Relaxed point defects in LaLiBi2 (P4/nmm)

Each is one defect in a periodic cell, named by the atoms that it adds and removes. Nearby atoms may have rearranged, and its site needn't be the most stable one. Unless it was free, the lattice is the bulk crystal's, which may come from another functional.

One Bi vacancy (Bi23La12Li12), relaxed in r2SCAN+rVV10:
47
Lattice="-4.4996 8.9992 0 0 -4.4996 -11.1503 -13.4987 -8.9992 -22.3005" pbc="T T T"
Bi -14.626 -10.124 -31.674
La -16.922 -3.383 -30.577
Bi -12.229 -10.229 -27.876
Bi -14.524 -8.01 -27.875
La -10.119 -10.058 -25.19
La -14.627 -5.686 -25.185
Bi -12.372 -7.874 -24.059
Bi -12.408 -3.367 -24.095
Li -10.121 -7.865 -22.289
Li -12.379 -5.613 -22.296
Li -14.625 -3.363 -22.296
Li -10.135 -3.379 -22.307
Li -16.861 -1.136 -22.296
Li -12.384 -1.121 -22.302
Bi -10.128 -5.637 -20.502
Bi -14.621 -1.103 -20.497
Bi -10.125 -1.123 -20.535
La -12.375 -3.371 -19.41
La -7.878 -3.372 -19.392
La -12.324 1.14 -19.43
Bi -7.99 -5.654 -16.738
Bi -5.623 -3.371 -16.715
Bi -10.225 -3.234 -16.732
Bi -7.886 -1.092 -16.729
Bi -12.521 -1.01 -16.727
Bi -10.194 1.161 -16.714
La -5.635 -5.619 -14.053
La -5.613 -1.124 -14.052
La -10.138 -1.099 -14.048
Bi -7.878 -3.354 -12.923
Bi -3.373 -3.387 -12.927
Bi -7.878 1.124 -12.932
Li -5.617 -3.369 -11.159
Li -3.364 -1.116 -11.157
Li -5.612 1.124 -11.168
Li -7.876 3.362 -11.153
Li -1.135 -3.385 -11.149
Li -7.876 -1.109 -11.145
Bi -5.613 -1.112 -9.385
Bi -5.626 3.364 -9.384
La -7.874 5.624 -8.254
La -3.368 1.126 -8.235
Bi -3.362 -1.154 -5.575
Bi -3.257 3.416 -5.582
Bi -5.556 5.591 -5.563
La -1.114 -1.146 -2.894
Bi -3.336 5.625 -1.805
